Relaxed point defects in N2Be13C5 (C2)

Each is one defect in a periodic cell, named by the atoms that it adds and removes. Nearby atoms may have rearranged, and its site needn't be the most stable one. Unless it was free, the lattice is the bulk crystal's, which may come from another functional.

One interstitial H atom (Be104C40HN16, charge +1), loosely relaxed in r2SCAN:
161
Lattice="0 -8.5169 0 -8.5169 0 0.0003 2.1286 0 -14.8725" pbc="T T T"
N -0.093 -8.506 -14.869
N -6.308 -2.163 -14.83
H -5.836 -1.626 -14.099
Be -5.437 -7.575 -13.982
Be -3.066 -5.226 -13.98
Be -1.19 -3.309 -13.972
Be 1.003 -0.836 -13.893
Be -3.187 -7.472 -13.843
Be -0.959 -7.318 -13.816
Be 0.94 -5.459 -13.816
Be -5.349 -5.371 -13.839
Be -5.086 -3.248 -13.758
Be 1.069 -3.22 -13.829
Be -3.325 -1.195 -13.819
Be -1.136 -1.062 -13.842
C 0.001 -2.115 -12.852
C -4.264 -6.402 -12.84
C -6.376 -4.265 -12.798
N -6.402 -0.014 -12.752
C -2.143 -0.006 -12.79
N -0.001 -6.39 -12.691
N -2.128 -4.26 -12.746
N -4.266 -2.146 -12.693
Be -1.068 -5.319 -11.855
Be -5.33 -7.46 -11.76
Be 1.06 -7.456 -11.842
Be -3.19 -5.326 -11.763
Be -3.185 -3.206 -11.84
Be -1.07 -3.195 -11.764
Be -5.332 -1.07 -11.826
Be -3.206 -7.455 -11.737
Be -1.073 -7.455 -11.691
Be -5.315 -5.337 -11.729
Be 1.07 -5.326 -11.691
Be -5.332 -3.202 -11.668
Be 1.062 -3.191 -11.731
Be -3.191 -1.066 -11.688
Be -1.067 -1.066 -11.731
Be 1.064 -1.069 -11.735
C -6.391 -6.402 -10.684
C -2.131 -6.381 -10.686
C -4.249 -4.26 -10.681
C -0.007 -4.258 -10.69
C -6.389 -2.123 -10.679
C -2.132 -2.141 -10.684
C -4.275 -0.01 -10.686
C 0.007 0 -10.682
Be -5.331 -7.459 -9.595
Be -3.198 -7.451 -9.596
Be 1.065 -7.456 -9.612
Be -1.063 -7.448 -9.579
Be -5.32 -5.329 -9.591
Be -3.19 -5.322 -9.595
Be -1.068 -5.321 -9.62
Be 1.059 -5.328 -9.58
Be -5.319 -3.193 -9.568
Be -3.191 -3.2 -9.611
Be -1.069 -3.198 -9.598
Be 1.061 -3.193 -9.592
Be -5.327 -1.064 -9.607
Be -3.201 -1.072 -9.579
Be -1.064 -1.068 -9.592
Be 1.066 -1.061 -9.586
C -4.26 -6.39 -8.52
C -0.001 -6.386 -8.52
C -6.389 -4.259 -8.52
C -2.129 -4.259 -8.519
C -4.259 -2.13 -8.517
C -0.001 -2.129 -8.52
C -6.389 0 -8.516
C -2.131 0 -8.522
Be -5.325 -7.451 -7.443
Be -3.195 -7.45 -7.436
Be -1.063 -7.45 -7.433
Be 1.064 -7.452 -7.436
Be -5.322 -5.323 -7.427
Be -3.194 -5.32 -7.438
Be -1.066 -5.321 -7.444
Be 1.064 -5.324 -7.438
Be -5.321 -3.194 -7.429
Be -3.194 -3.195 -7.436
Be -1.067 -3.192 -7.446
Be 1.064 -3.191 -7.436
Be -5.325 -1.064 -7.441
Be -3.194 -1.066 -7.438
Be -1.064 -1.063 -7.43
Be 1.064 -1.061 -7.439
C -4.257 -8.515 -6.354
C -0.001 -8.513 -6.359
C -6.388 -6.384 -6.355
C -2.129 -6.386 -6.355
C -4.259 -4.256 -6.356
C 0.001 -4.256 -6.355
C -6.387 -2.128 -6.356
C -2.129 -2.127 -6.358
Be -1.061 -7.451 -5.277
Be -7.454 -7.449 -5.264
Be -5.326 -7.445 -5.295
Be -3.19 -7.446 -5.28
Be -7.448 -5.322 -5.291
Be -5.319 -5.317 -5.257
Be -3.198 -5.316 -5.279
Be -1.066 -5.321 -5.284
Be -7.448 -3.188 -5.282
Be -5.319 -3.195 -5.276
Be -3.196 -3.193 -5.263
Be -1.068 -3.185 -5.302
Be -7.455 -1.056 -5.291
Be -5.324 -1.064 -5.285
Be -3.188 -1.066 -5.293
Be -1.062 -1.056 -5.262
C -6.396 -8.51 -4.197
C -2.116 -8.516 -4.188
C -4.258 -6.373 -4.189
C 0.002 -6.387 -4.186
C -6.38 -4.253 -4.185
C -2.137 -4.252 -4.191
C -4.255 -2.135 -4.191
C 0 -2.114 -4.197
Be -5.318 -7.449 -3.189
Be -7.453 -5.311 -3.182
Be -1.056 -3.186 -3.205
Be -7.452 -1.058 -3.157
Be -3.197 -1.055 -3.188
Be -3.187 -7.445 -3.136
Be -1.057 -7.449 -3.119
Be -3.197 -5.316 -3.118
Be -1.073 -5.32 -3.137
Be -7.449 -3.177 -3.136
Be -5.32 -3.187 -3.12
Be -5.322 -1.06 -3.143
Be -7.453 -7.446 -3.028
Be -5.318 -5.313 -3.016
Be -3.201 -3.195 -3.027
Be -1.057 -1.056 -3.019
N -6.388 -6.382 -2.185
N -2.127 -2.128 -2.177
C -4.256 -8.513 -2.084
N 0.006 -8.511 -2.138
N -4.255 -4.253 -2.125
C -0.009 -4.228 -2.057
C -2.126 -6.383 -2.025
C -6.387 -2.114 -2.039
Be -5.442 -7.322 -1.062
Be -7.315 -5.456 -1.053
Be -1.295 -3.163 -1.12
Be -3.072 -1.18 -1.059
Be -3.212 -7.462 -1.033
Be -1.036 -5.331 -1.032
Be -7.42 -3.203 -1.031
Be -5.292 -1.055 -1.041
Be -7.498 -0.877 -1.015
Be -0.952 -7.562 -0.907
Be -3.312 -5.22 -0.907
Be -5.178 -3.314 -0.903
N -4.26 -6.459 -0.001
N 0 -6.328 -0.002
N -6.44 -4.283 -0.002
N -2.049 -4.243 -0.001
N -4.262 -2.062 -0.004
N -6.322 -0.005 -0.01

One interstitial H atom (Be104C40HN16, charge -1), loosely relaxed in r2SCAN:
161
Lattice="0 -8.5169 0 -8.5169 0 0.0003 2.1286 0 -14.8725" pbc="T T T"
H -2.126 -4.261 -14.87
Be -2.981 -5.115 -14.069
Be -1.276 -3.409 -14.066
Be -5.434 -7.564 -13.975
Be 1.175 -0.954 -13.974
Be -3.184 -7.454 -13.834
Be -0.946 -7.348 -13.822
Be 0.959 -5.443 -13.823
Be -5.323 -5.313 -13.834
Be 1.065 -3.204 -13.835
Be -5.217 -3.075 -13.823
Be -3.314 -1.172 -13.823
Be -1.075 -1.066 -13.834
C -4.272 -6.401 -12.82
C -6.387 -4.258 -12.771
C 0.014 -2.115 -12.82
C -2.129 -0.001 -12.771
N -0.003 -6.385 -12.679
N -4.255 -2.133 -12.679
N -6.388 0 -12.729
N -2.128 -4.259 -12.65
Be 1.066 -7.454 -11.852
Be -5.325 -1.063 -11.853
Be -5.33 -7.459 -11.764
Be -3.192 -5.322 -11.777
Be -1.07 -5.317 -11.826
Be -3.187 -3.201 -11.826
Be -1.066 -3.195 -11.777
Be 1.072 -1.057 -11.763
Be -1.073 -7.455 -11.691
Be -3.205 -7.447 -11.735
Be -5.317 -5.334 -11.734
Be 1.068 -5.314 -11.692
Be -5.325 -3.203 -11.691
Be 1.059 -3.182 -11.735
Be -3.185 -1.062 -11.692
Be -1.053 -1.07 -11.734
C 0.01 -8.512 -10.669
C -6.392 -6.398 -10.669
C -2.128 -6.384 -10.665
C -4.254 -4.258 -10.665
C -0.004 -4.259 -10.665
C -6.383 -2.119 -10.669
C -2.13 -2.134 -10.665
C -4.268 -0.005 -10.669
Be -5.328 -7.457 -9.597
Be -3.195 -7.451 -9.595
Be 1.066 -7.454 -9.615
Be -1.06 -7.448 -9.577
Be -5.321 -5.324 -9.594
Be -3.191 -5.32 -9.599
Be -1.068 -5.32 -9.611
Be 1.061 -5.327 -9.579
Be -5.319 -3.189 -9.578
Be -3.191 -3.197 -9.61
Be -1.067 -3.197 -9.601
Be 1.064 -3.192 -9.596
Be -5.325 -1.063 -9.617
Be -3.198 -1.069 -9.579
Be -1.063 -1.066 -9.594
Be 1.07 -1.059 -9.596
C -4.259 -6.388 -8.515
C 0 -6.387 -8.51
C -6.388 -4.258 -8.512
C -2.129 -4.259 -8.512
C -4.259 -2.129 -8.51
C 0.001 -2.128 -8.515
C -6.387 0 -8.511
C -2.129 0 -8.512
Be -5.325 -7.452 -7.444
Be -3.194 -7.45 -7.435
Be -1.062 -7.452 -7.43
Be 1.064 -7.453 -7.435
Be -5.322 -5.323 -7.429
Be -3.194 -5.322 -7.438
Be -1.067 -5.322 -7.44
Be 1.064 -5.324 -7.437
Be -5.321 -3.193 -7.429
Be -3.194 -3.195 -7.434
Be -1.067 -3.193 -7.445
Be 1.064 -3.191 -7.435
Be -5.325 -1.064 -7.441
Be -3.194 -1.067 -7.437
Be -1.063 -1.064 -7.428
Be 1.064 -1.061 -7.438
C -6.388 -6.387 -6.361
C -2.129 -6.388 -6.357
C -4.258 -4.258 -6.36
C 0 -4.257 -6.359
C -6.389 -2.128 -6.357
C -2.129 -2.129 -6.361
C -4.258 0.001 -6.359
C 0 0.001 -6.36
Be -7.455 -7.454 -5.259
Be -1.06 -7.457 -5.271
Be -5.327 -7.447 -5.292
Be -3.193 -7.45 -5.279
Be -7.449 -5.326 -5.29
Be -5.32 -5.32 -5.263
Be -3.197 -5.32 -5.273
Be -1.067 -5.324 -5.28
Be -7.451 -3.191 -5.278
Be -5.32 -3.196 -5.27
Be -3.197 -3.196 -5.264
Be -1.069 -3.189 -5.292
Be -7.458 -1.059 -5.273
Be -5.325 -1.066 -5.28
Be -3.19 -1.068 -5.29
Be -1.063 -1.062 -5.257
C -6.398 -8.512 -4.202
C -4.26 -6.382 -4.206
C 0.004 -6.397 -4.201
C -6.383 -4.259 -4.205
C -2.135 -4.257 -4.206
C -4.258 -2.133 -4.206
C -0.005 -2.118 -4.201
C -2.12 -0.004 -4.201
Be -5.316 -7.455 -3.182
Be -7.456 -5.314 -3.182
Be -1.062 -3.201 -3.183
Be -3.203 -1.061 -3.182
Be -1.059 -7.457 -3.11
Be -3.185 -7.446 -3.133
Be -3.194 -5.322 -3.102
Be -1.07 -5.332 -3.134
Be -7.448 -3.183 -3.134
Be -5.324 -3.193 -3.099
Be -7.459 -1.058 -3.111
Be -5.334 -1.069 -3.134
Be -7.456 -7.454 -3.015
Be -5.318 -5.317 -3.039
Be -3.199 -3.198 -3.04
Be -1.063 -1.061 -3.015
N -6.387 -6.386 -2.19
N -4.258 -4.258 -2.219
N -2.131 -2.13 -2.19
N -0.001 -8.516 -2.138
C 0 -4.258 -2.101
C -6.402 -2.115 -2.05
C -4.259 0 -2.101
C -2.118 -6.398 -2.049
Be -3.206 -7.453 -1.038
Be -5.443 -7.345 -1.049
Be -7.344 -5.443 -1.049
Be -1.064 -5.31 -1.037
Be -7.451 -3.206 -1.038
Be -1.171 -3.074 -1.049
Be -3.073 -1.173 -1.049
Be -5.312 -1.065 -1.039
Be -0.955 -7.562 -0.895
Be -7.561 -0.956 -0.895
Be -3.402 -5.114 -0.817
Be -5.108 -3.405 -0.809
N -4.26 -6.531 0
N -8.516 -6.327 -0.001
N -6.529 -4.26 -0.001
N -1.987 -4.256 0
N -0.001 -2.19 -0.001
N -4.257 -1.988 -0.001
N -6.326 0.001 -0.001
N -2.191 -0.001 -0.001

One interstitial H atom (Be104C40HN16, atomic moments summing to 0.6 μB), loosely relaxed in r2SCAN:
161
Lattice="0 -8.5169 0 -8.5169 0 0.0003 2.1286 0 -14.8725" pbc="T T T"
N -0.084 -8.507 -14.867
N -6.295 -2.175 -14.832
Be -2.922 -5.089 -14.106
Be -1.324 -3.459 -14.102
H -5.852 -1.581 -14.129
Be -5.433 -7.568 -13.969
Be 0.988 -0.822 -13.86
Be -3.192 -7.443 -13.836
Be -0.963 -7.34 -13.817
Be 0.963 -5.454 -13.817
Be -5.314 -5.37 -13.836
Be -5.121 -3.236 -13.772
Be 1.046 -3.21 -13.818
Be -3.326 -1.175 -13.825
Be -1.134 -1.097 -13.831
C -4.288 -6.427 -12.816
C -6.377 -4.265 -12.786
C 0.025 -2.089 -12.825
C -2.142 -0.007 -12.781
N -0.003 -6.388 -12.687
N -2.128 -4.262 -12.695
N -4.264 -2.147 -12.689
N -6.404 -0.013 -12.736
Be -5.338 -7.467 -11.755
Be 1.055 -7.45 -11.834
Be -3.196 -5.334 -11.796
Be -1.069 -5.319 -11.837
Be -3.186 -3.208 -11.825
Be -1.064 -3.189 -11.796
Be -5.327 -1.076 -11.824
Be -3.218 -7.457 -11.736
Be -1.081 -7.457 -11.69
Be -5.316 -5.348 -11.729
Be 1.071 -5.319 -11.691
Be -5.332 -3.21 -11.671
Be 1.063 -3.18 -11.729
Be -3.186 -1.067 -11.689
Be -1.057 -1.064 -11.728
Be 1.071 -1.063 -11.723
C 0.007 -8.512 -10.668
C -6.397 -6.403 -10.671
C -2.133 -6.385 -10.679
C -4.253 -4.263 -10.675
C -0.004 -4.256 -10.684
C -6.383 -2.123 -10.666
C -2.13 -2.138 -10.678
C -4.277 -0.015 -10.674
Be -5.331 -7.46 -9.592
Be -3.199 -7.453 -9.597
Be 1.063 -7.453 -9.608
Be -1.063 -7.448 -9.578
Be -5.322 -5.328 -9.592
Be -3.192 -5.323 -9.606
Be -1.07 -5.32 -9.619
Be 1.059 -5.328 -9.58
Be -5.319 -3.193 -9.569
Be -3.19 -3.201 -9.611
Be -1.068 -3.198 -9.609
Be 1.062 -3.193 -9.592
Be -5.326 -1.066 -9.605
Be -3.202 -1.072 -9.579
Be -1.065 -1.066 -9.592
Be 1.066 -1.06 -9.581
C -4.26 -6.39 -8.518
C -0.003 -6.385 -8.515
C -6.389 -4.259 -8.516
C -2.129 -4.259 -8.519
C -4.259 -2.132 -8.512
C -0.001 -2.129 -8.518
C -6.389 0 -8.511
C -2.132 -0.001 -8.518
Be -1.067 -3.192 -7.451
Be -5.326 -7.451 -7.443
Be -3.195 -7.451 -7.436
Be 1.063 -7.451 -7.435
Be -1.064 -7.45 -7.433
Be -5.322 -5.323 -7.428
Be -3.194 -5.321 -7.44
Be -1.067 -5.321 -7.444
Be 1.064 -5.322 -7.438
Be -5.321 -3.194 -7.426
Be -3.194 -3.196 -7.436
Be 1.064 -3.191 -7.436
Be -5.325 -1.064 -7.439
Be -3.194 -1.067 -7.438
Be -1.065 -1.063 -7.431
Be 1.064 -1.06 -7.438
C -4.258 -8.515 -6.357
C -0.002 -8.512 -6.361
C -6.388 -6.383 -6.359
C -2.13 -6.386 -6.356
C -4.259 -4.257 -6.357
C 0 -4.255 -6.359
C -6.388 -2.127 -6.357
C -2.13 -2.127 -6.362
Be -1.061 -7.452 -5.276
Be -7.453 -7.447 -5.265
Be -5.328 -7.444 -5.294
Be -3.192 -7.447 -5.279
Be -7.449 -5.321 -5.29
Be -5.319 -5.316 -5.259
Be -3.197 -5.317 -5.271
Be -1.066 -5.321 -5.283
Be -7.45 -3.188 -5.282
Be -5.32 -3.194 -5.266
Be -3.197 -3.194 -5.265
Be -1.068 -3.185 -5.303
Be -7.457 -1.055 -5.292
Be -5.324 -1.062 -5.285
Be -3.189 -1.065 -5.292
Be -1.064 -1.058 -5.265
C -6.397 -8.505 -4.208
C -4.258 -6.377 -4.196
C 0.005 -6.387 -4.196
C -6.383 -4.252 -4.193
C -2.134 -4.253 -4.198
C -4.255 -2.131 -4.199
C -0.006 -2.114 -4.209
C -2.117 -0.002 -4.197
Be -5.314 -7.451 -3.187
Be -7.455 -5.304 -3.181
Be -1.054 -3.192 -3.205
Be -7.458 -1.053 -3.162
Be -3.203 -1.055 -3.186
Be -1.055 -7.452 -3.12
Be -3.18 -7.445 -3.133
Be -3.192 -5.322 -3.095
Be -1.073 -5.327 -3.134
Be -7.449 -3.167 -3.138
Be -5.326 -3.181 -3.093
Be -5.331 -1.059 -3.144
Be -7.451 -7.443 -3.032
Be -5.319 -5.314 -3.034
Be -3.2 -3.195 -3.043
Be -1.06 -1.058 -3.024
N -6.387 -6.384 -2.188
N -4.256 -4.253 -2.182
N -2.125 -2.128 -2.179
C -4.255 -8.514 -2.091
N 0.005 -8.51 -2.15
C -0.005 -4.228 -2.069
C -6.408 -2.091 -2.068
C -2.111 -6.398 -2.043
Be -5.44 -7.344 -1.057
Be -1.265 -3.153 -1.112
Be -3.074 -1.166 -1.051
Be -3.208 -7.439 -1.035
Be -7.33 -5.458 -1.05
Be -1.056 -5.331 -1.034
Be -7.382 -3.205 -1.041
Be -5.296 -1.085 -1.048
Be -7.493 -0.887 -1.031
Be -0.953 -7.56 -0.912
Be -3.425 -5.103 -0.807
Be -5.04 -3.458 -0.785
N -4.263 -6.504 0
N -8.514 -6.333 -0.002
N -6.477 -4.29 -0.002
N -1.998 -4.24 0
N -4.262 -2.026 -0.005
N -6.331 -0.006 -0.011
